Relaxed point defects in AgCuCdSiTe4 (I-4)

Each is one defect in a periodic cell, named by the atoms that it adds and removes. Nearby atoms may have rearranged, and its site needn't be the most stable one. Unless it was free, the lattice is the bulk crystal's, which may come from another functional.

Cr in place of one Si atom (Ag6Cd6CrCu6Si5Te24, charge +2, atomic moments summing to 1.9 μB), relaxed in r2SCAN+rVV10:
48
Lattice="3.1154 -9.3463 -6.0104 3.1154 9.3463 -6.0104 9.3463 -3.1154 6.0104" pbc="T T T"
Cd 6.201 -3.107 -9.042
Si 9.35 -0.009 -9.004
Cd 6.226 3.109 -9.022
Te 7.871 -1.405 -7.486
Te 4.658 -4.877 -7.435
Te 4.649 1.347 -7.432
Cu 6.226 -6.266 -5.972
Ag 3.127 -3.094 -6.005
Ag 9.404 -3.137 -5.979
Ag 15.551 -3.107 -6.013
Cu 6.281 -0.067 -6.03
Ag 9.337 3.068 -6.036
Te 7.573 -4.618 -4.555
Te 7.594 1.54 -4.55
Te 4.836 4.675 -4.586
Te 4.872 -7.862 -4.541
Te 13.796 -4.599 -4.538
Te 4.926 -1.614 -4.539
Te 11.158 -1.614 -4.541
Cd 9.35 -6.241 -3.038
Si 6.248 -3.133 -2.972
Si 12.469 -3.112 -2.958
Cd 3.138 0 -2.997
Cd 9.365 -0.03 -3.035
Cr 6.215 3.132 -3.049
Si 12.442 3.106 -3.009
Te 10.962 -10.671 -1.473
Te 7.772 -8.014 -1.461
Te 10.933 -4.466 -1.455
Te 1.476 -1.735 -1.49
Te 4.694 1.753 -1.451
Te 10.899 1.795 -1.47
Te 7.788 4.493 -1.496
Te 4.702 -4.471 -1.449
Te 7.746 -1.745 -1.442
Cu 3.055 -3.089 -0.051
Cu 9.368 -9.35 0.013
Cu 9.344 -3.095 0.015
Ag 6.185 -0.019 0.018
Ag 12.417 0.021 -0.036
Cu 9.331 3.155 0.021
Te 7.991 -4.741 1.433
Te 4.421 -1.53 1.447
Te 8.003 1.495 1.433
Te 10.7 -7.723 1.458
Te 10.695 -1.491 1.475
Cd 6.252 -3.086 2.989
Si 9.361 0.032 3.019

Cr in place of one Si atom (Ag6Cd6CrCu6Si5Te24, atomic moments summing to 1.9 μB), relaxed in r2SCAN+rVV10:
48
Lattice="3.1154 -9.3463 -6.0104 3.1154 9.3463 -6.0104 9.3463 -3.1154 6.0104" pbc="T T T"
Cd 6.228 -3.112 -9.026
Si 9.348 0.003 -9.008
Cd 6.209 3.117 -8.976
Te 4.642 -4.891 -7.455
Te 7.878 -1.387 -7.475
Te 4.618 1.321 -7.428
Cu 6.208 -6.278 -5.981
Ag 3.122 -3.108 -6.014
Ag 9.4 -3.142 -5.985
Ag 15.562 -3.114 -6.009
Cu 6.272 -0.054 -6.026
Ag 9.341 3.084 -6.032
Te 7.566 -4.631 -4.565
Te 7.618 1.527 -4.57
Te 4.847 4.695 -4.6
Te 4.853 -7.849 -4.52
Te 13.81 -4.612 -4.529
Te 4.902 -1.619 -4.547
Te 11.15 -1.614 -4.543
Cr 6.211 3.11 -3.079
Cd 9.357 -6.239 -3.041
Si 6.24 -3.127 -2.996
Si 12.463 -3.122 -2.978
Cd 3.147 0.015 -2.988
Cd 9.37 -0.018 -3.023
Cd 9.345 6.237 -2.981
Te 10.971 -10.676 -1.471
Te 7.765 -8.003 -1.464
Te 10.934 -4.458 -1.454
Te 1.487 -1.736 -1.494
Te 10.933 1.804 -1.471
Te 7.758 4.454 -1.487
Te 4.712 -4.445 -1.435
Te 7.729 -1.752 -1.449
Te 4.705 1.773 -1.447
Cu 9.363 -9.354 -0.006
Cu 3.069 -3.068 -0.034
Cu 9.327 -3.102 0.004
Ag 6.188 -0.009 0.018
Ag 12.429 0.031 -0.009
Cu 9.351 3.158 0.011
Te 7.983 -4.725 1.447
Te 8.017 1.499 1.428
Te 10.692 -7.739 1.459
Te 4.439 -1.516 1.468
Te 10.696 -1.508 1.461
Si 9.337 -6.227 2.986
Si 9.364 0.01 2.997

Cr in place of one Si atom (Ag6Cd6CrCu6Si5Te24, charge -2, atomic moments summing to 3.2 μB), relaxed in r2SCAN+rVV10:
48
Lattice="3.1154 -9.3463 -6.0104 3.1154 9.3463 -6.0104 9.3463 -3.1154 6.0104" pbc="T T T"
Cd 6.384 -3.217 -9.107
Si 9.359 -0.035 -9.001
Cd 6.199 3.116 -8.899
Te 4.669 -4.876 -7.48
Te 7.872 -1.407 -7.478
Te 4.586 1.313 -7.4
Cu 6.255 -0.074 -6.066
Cu 6.152 -6.292 -5.95
Ag 15.559 -3.105 -5.989
Ag 9.397 -3.105 -5.932
Te 7.56 1.574 -4.688
Te 4.91 4.618 -4.718
Te 7.546 -4.637 -4.58
Te 4.879 -1.613 -4.559
Te 13.868 -4.644 -4.466
Te 11.152 -1.579 -4.496
Te 4.825 -7.853 -4.448
Cd 9.369 -6.246 -3.085
Cd 9.255 0.068 -3.119
Si 6.233 -3.115 -3.021
Si 12.482 -3.126 -2.99
Cd 3.156 0.061 -2.969
Cr 6.241 3.113 -2.982
Si 12.427 3.127 -3.025
Cd 9.329 6.195 -2.899
Te 10.981 -10.664 -1.466
Te 7.786 -8.005 -1.491
Te 10.93 -4.468 -1.475
Te 1.462 -1.706 -1.531
Te 7.742 -1.747 -1.485
Te 10.884 1.8 -1.519
Te 4.723 -4.403 -1.435
Te 4.644 1.71 -1.358
Te 7.812 4.517 -1.356
Cu 3.049 -3.029 -0.07
Ag 12.399 0.064 -0.051
Cu 9.369 -9.341 0.009
Ag 6.234 -6.258 -0.049
Ag 12.467 -6.242 -0.024
Cu 9.319 -3.111 -0.017
Ag 6.2 -0.032 0.033
Cu 9.399 3.164 0.058
Te 7.973 -4.717 1.436
Te 10.688 -1.505 1.434
Te 8.045 1.485 1.419
Te 10.704 -7.737 1.486
Te 4.449 -1.554 1.492
Si 9.384 0.009 3.001

Cr in place of one Si atom (Ag6Cd6CrCu6Si5Te24, charge -4, atomic moments summing to 2.1 μB), relaxed in r2SCAN+rVV10:
48
Lattice="3.1154 -9.3463 -6.0104 3.1154 9.3463 -6.0104 9.3463 -3.1154 6.0104" pbc="T T T"
Ag 6.23 0.024 -11.988
Cd 6.394 -3.257 -9.144
Si 9.351 -0.033 -9.041
Cd 6.182 3.11 -8.885
Te 4.687 -4.885 -7.498
Te 7.849 -1.423 -7.508
Te 4.58 1.308 -7.421
Cu 6.273 -0.047 -6.094
Ag 3.157 -3.134 -6.032
Cu 6.167 -6.279 -5.941
Ag 9.413 -3.062 -5.947
Te 7.544 1.617 -4.695
Te 4.96 4.595 -4.724
Te 7.596 -4.644 -4.581
Te 4.878 -1.565 -4.574
Te 13.93 -4.696 -4.485
Te 11.113 -1.49 -4.514
Te 4.786 -7.787 -4.439
Cd 9.339 -6.266 -3.055
Si 6.244 -3.105 -3.054
Cd 9.226 0.088 -3.145
Si 12.433 -3.163 -3.017
Cd 3.123 0.011 -2.99
Cr 6.199 3.074 -2.952
Cd 9.291 6.187 -2.862
Te 7.766 -8.002 -1.477
Te 4.741 -4.406 -1.462
Te 1.455 -1.731 -1.509
Te 7.755 -1.731 -1.491
Te 10.873 1.785 -1.529
Te 10.959 -10.673 -1.447
Te 10.869 -4.529 -1.422
Te 4.608 1.653 -1.354
Te 7.781 4.484 -1.337
Cu 3.095 -3.032 -0.072
Ag 12.423 0.072 -0.068
Cu 9.387 -9.294 0.014
Ag 6.259 -6.217 -0.022
Cu 9.314 -3.092 0.006
Ag 6.225 -0.028 0.061
Cu 9.415 3.154 0.052
Te 10.733 -1.521 1.434
Te 8.03 1.525 1.446
Te 10.768 -7.758 1.509
Te 7.923 -4.635 1.489
Te 4.503 -1.592 1.508
Si 9.3 -6.221 2.951
Si 9.37 -0.014 2.991

Cr in place of one Si atom (Ag6Cd6CrCu6Si5Te24, charge -3, atomic moments summing to 3.8 μB), relaxed in r2SCAN+rVV10:
48
Lattice="3.1154 -9.3463 -6.0104 3.1154 9.3463 -6.0104 9.3463 -3.1154 6.0104" pbc="T T T"
Ag 6.209 0.01 -11.976
Cd 6.381 -3.21 -9.115
Si 9.366 -0.052 -8.999
Cd 6.194 3.107 -8.891
Te 4.67 -4.867 -7.48
Te 7.874 -1.416 -7.483
Te 4.591 1.309 -7.376
Cu 6.285 -0.063 -6.058
Cu 6.146 -6.289 -5.954
Ag 9.417 -3.09 -5.936
Te 7.612 1.552 -4.679
Te 4.863 4.634 -4.707
Te 7.551 -4.632 -4.59
Te 4.889 -1.602 -4.562
Te 11.174 -1.566 -4.494
Te 4.83 -7.85 -4.437
Te 13.862 -4.641 -4.448
Cd 9.369 -6.263 -3.115
Cd 9.258 0.046 -3.133
Si 6.228 -3.124 -3.02
Si 12.487 -3.115 -2.987
Cd 3.157 0.07 -2.974
Cr 6.219 3.087 -2.988
Si 12.413 3.135 -3.02
Cd 9.298 6.166 -2.862
Te 10.973 -10.68 -1.464
Te 7.795 -8.002 -1.5
Te 10.926 -4.476 -1.495
Te 7.745 -1.757 -1.488
Te 1.457 -1.691 -1.541
Te 10.859 1.808 -1.537
Te 4.71 -4.404 -1.423
Te 4.627 1.706 -1.345
Te 7.78 4.486 -1.34
Cu 3.025 -3.028 -0.059
Ag 12.391 0.088 -0.083
Cu 9.385 -9.318 0.01
Ag 6.243 -6.249 -0.046
Ag 12.471 -6.228 -0.026
Cu 9.328 -3.121 -0.026
Ag 6.205 -0.025 0.023
Cu 9.396 3.182 0.059
Te 7.97 -4.702 1.439
Te 10.698 -1.504 1.411
Te 8.064 1.476 1.407
Te 10.717 -7.725 1.496
Te 4.459 -1.564 1.487
Si 9.392 -0.005 3.003

Cr in place of one Si atom (Ag6Cd6CrCu6Si5Te24, charge -1, atomic moments summing to 2.6 μB), relaxed in r2SCAN+rVV10:
48
Lattice="3.1154 -9.3463 -6.0104 3.1154 9.3463 -6.0104 9.3463 -3.1154 6.0104" pbc="T T T"
Cd 6.305 -3.144 -9.064
Si 9.351 -0.001 -9.007
Cd 6.205 3.113 -8.939
Te 4.646 -4.867 -7.483
Te 7.877 -1.379 -7.472
Te 4.608 1.323 -7.401
Cu 6.187 -6.303 -6.028
Ag 9.394 -3.131 -5.976
Cu 6.267 -0.055 -6.025
Ag 9.309 3.067 -6.005
Cu 6.183 6.262 -6.01
Te 7.553 -4.659 -4.598
Te 4.888 -1.639 -4.565
Te 7.551 1.549 -4.57
Te 4.885 4.621 -4.594
Te 4.849 -7.837 -4.5
Te 13.85 -4.611 -4.496
Te 11.149 -1.606 -4.524
Cd 9.36 -6.238 -3.054
Cd 9.315 0.007 -3.071
Si 6.233 -3.144 -3.021
Si 12.479 -3.117 -2.976
Cd 3.079 -0.05 -3.009
Si 12.429 3.108 -3.014
Cr 6.272 3.14 -2.918
Te 11 -10.627 -1.46
Te 7.76 -7.991 -1.466
Te 10.936 -4.461 -1.462
Te 1.46 -1.772 -1.468
Te 7.722 -1.768 -1.475
Te 4.615 1.685 -1.506
Te 10.913 1.773 -1.487
Te 4.717 -4.437 -1.43
Te 7.889 4.582 -1.447
Ag 12.451 -12.445 0.005
Cu 9.35 -9.342 0.003
Ag 12.452 -6.243 -0.01
Cu 9.311 -3.115 -0.013
Ag 6.19 0.01 -0.022
Ag 12.431 0.044 0.001
Cu 9.405 3.173 0.017
Te 7.976 -4.734 1.442
Te 10.676 -1.515 1.439
Te 8.025 1.517 1.403
Te 10.689 -7.745 1.48
Te 4.45 -1.5 1.462
Cd 6.29 -3.041 3.028
Si 9.377 0.031 2.976

Cr in place of one Si atom (Ag6Cd6CrCu6Si5Te24, charge +1, atomic moments summing to 2.6 μB), relaxed in r2SCAN+rVV10:
48
Lattice="3.1154 -9.3463 -6.0104 3.1154 9.3463 -6.0104 9.3463 -3.1154 6.0104" pbc="T T T"
Cd 6.219 -3.115 -9.034
Si 9.355 -0.002 -9.003
Cd 6.214 3.113 -8.989
Te 7.874 -1.391 -7.476
Te 4.646 -4.888 -7.447
Te 4.635 1.324 -7.424
Cu 6.209 -6.274 -5.97
Ag 9.399 -3.147 -5.987
Ag 15.558 -3.111 -6.017
Cu 6.276 -0.062 -6.018
Ag 9.333 3.079 -6.034
Te 7.569 -4.626 -4.562
Te 4.903 -1.626 -4.551
Te 7.615 1.531 -4.565
Te 4.839 4.693 -4.602
Te 4.857 -7.856 -4.524
Te 13.811 -4.603 -4.531
Te 11.145 -1.617 -4.544
Cr 6.211 3.121 -3.066
Cd 9.359 -6.238 -3.043
Si 6.238 -3.128 -2.985
Si 12.465 -3.118 -2.969
Cd 3.147 0.011 -3.001
Cd 9.363 -0.02 -3.029
Te 10.957 -10.677 -1.474
Te 7.773 -8 -1.461
Te 10.932 -4.46 -1.454
Te 1.493 -1.731 -1.493
Te 10.923 1.799 -1.472
Te 7.777 4.469 -1.482
Te 4.704 -4.451 -1.435
Te 7.739 -1.753 -1.442
Te 4.691 1.769 -1.447
Cu 9.361 -9.352 0.006
Ag 12.46 -6.227 -0.002
Cu 3.066 -3.072 -0.032
Cu 9.336 -3.102 0.011
Ag 6.19 -0.003 0.008
Ag 12.43 0.027 -0.021
Cu 9.352 3.156 0.019
Te 7.985 -4.731 1.436
Te 8.015 1.5 1.428
Te 10.693 -7.735 1.463
Te 4.443 -1.513 1.455
Te 10.7 -1.5 1.46
Si 9.332 -6.225 2.995
Cd 6.234 -3.109 3.005
Si 9.362 0.011 3.004
